Relaxed structures: Si0.09375Ge0.90625/MgS0.6875Se0.3125 on GaAs(110)

Each layer is strained to the substrate's lattice, and an alloy is one quasirandom cell.

A superlattice of the two layers (Ge58Mg32S22Se10Si6), relaxed in r2SCAN:
128
Lattice="7.9917 0 0 0 11.302 0 0 0 32.3454" pbc="T T T"
Ge 2.004 4.346 0.943
Ge 5.99 4.345 0.926
Ge 6.059 10.05 0.937
Ge 1.935 10.052 0.923
Ge 3.997 0.084 1.076
Ge 0 5.733 1.097
Si 0.001 0.142 1.156
Ge 3.999 5.72 1.186
Ge 3.997 1.682 2.949
Si 0.002 1.656 2.972
Ge 1.961 3.053 3.013
Ge 6.033 3.054 2.997
Ge 0.003 7.343 2.96
Ge 3.996 7.357 2.996
Ge 1.997 8.762 2.996
Ge 5.997 8.764 3.012
Ge 0.008 5.888 4.948
Ge 0.006 0.273 4.952
Ge 3.991 0.254 4.953
Ge 1.993 4.451 5.024
Ge 6.002 4.475 4.987
Ge 3.992 5.885 4.968
Ge 1.993 10.146 4.998
Ge 6 10.158 5.009
Ge 3.967 1.694 6.945
Ge 0.001 7.316 6.941
Ge 0.031 1.672 6.982
Si 1.993 3.074 6.992
Ge 6 3.072 6.988
Ge 3.997 7.322 6.96
Ge 1.991 8.738 6.992
Ge 6.003 8.737 6.99
Ge 3.992 0.257 8.932
Ge 0.007 5.894 8.932
Ge 3.991 5.887 8.939
Si 0.005 0.282 8.957
Ge 1.995 4.46 8.954
Ge 5.999 4.486 8.98
Ge 1.965 10.175 8.979
Ge 6.028 10.183 8.966
Si 0.001 1.642 10.888
Ge 3.996 1.661 10.928
Ge 0.002 7.309 10.925
Ge 3.995 7.319 10.912
Ge 5.999 8.736 10.949
Ge 1.966 3.037 10.96
Ge 6.027 3.041 10.964
Ge 1.994 8.729 10.962
Ge 0.006 0.302 12.876
Ge 3.99 0.279 12.937
Ge 0.011 5.907 12.923
Ge 3.984 5.899 12.894
Ge 1.992 10.174 12.946
Ge 5.999 10.184 12.934
Ge 1.991 4.471 12.967
Ge 6 4.5 12.953
Ge 5.993 2.898 14.825
Si 1.998 2.959 14.843
Ge 1.994 8.572 14.807
Ge 5.997 8.55 14.754
Ge 0.058 1.559 14.972
Ge 3.937 1.561 15.017
Ge 0.001 7.171 15.008
Ge 3.994 7.172 14.975
S 1.994 4.026 16.858
Mg 4.008 5.47 16.92
S 5.995 4.037 16.951
Mg 7.978 5.475 16.966
S 2.001 9.68 16.952
Se 5.99 9.721 16.967
Mg 0.077 11.206 16.971
Mg 3.918 11.215 17.027
Mg 1.996 2.629 18.947
Mg 1.997 8.148 18.888
Mg 5.991 8.091 18.947
S 0.01 1.252 19.004
Mg 5.995 2.614 18.975
S 3.977 6.737 18.995
S 3.985 1.253 19.071
S 0.016 6.737 19.051
S 1.991 3.982 20.983
S 6 3.987 21.009
Mg 3.989 5.357 20.983
Se 2.006 9.621 20.971
Se 5.984 9.631 20.969
Mg 0.005 11.149 20.976
Mg 0.007 5.393 21.08
Mg 3.988 11.188 21.083
Se 0.008 1.208 23.113
S 3.986 1.222 23.123
Mg 2.053 2.69 23.059
Mg 5.937 2.673 23.075
S 0.015 6.751 23.114
Se 3.979 6.752 23.099
Mg 6.055 8.194 23.056
Mg 1.935 8.253 23.115
S 1.992 3.984 25.128
S 5.999 3.985 25.13
Mg -0.001 5.387 25.145
S 2.002 9.641 25.121
Se 5.986 9.639 25.131
Mg 3.935 11.136 25.145
Mg 3.996 5.348 25.208
Mg 0.058 11.095 25.227
Mg 1.996 2.624 27.147
Mg 5.994 2.603 27.133
Mg 5.995 8.111 27.148
Mg 1.998 8.167 27.065
S 0.009 1.226 27.204
S 3.984 1.22 27.171
S 0.016 6.743 27.179
S 3.98 6.753 27.185
S 5.997 4 29.132
Se 2.004 9.634 29.124
S 1.994 3.997 29.155
Mg 0.004 5.401 29.24
Mg 3.992 5.375 29.193
Se 5.987 9.637 29.159
Mg 0.001 11.136 29.198
Mg 3.993 11.176 29.219
Mg 5.91 2.763 31.233
S 3.998 1.241 31.276
Mg 2.083 2.758 31.252
S 0.002 6.818 31.283
Se 3.995 6.87 31.303
Mg 1.912 8.349 31.313
Mg 6.08 8.344 31.339
Se 7.99 1.268 31.368
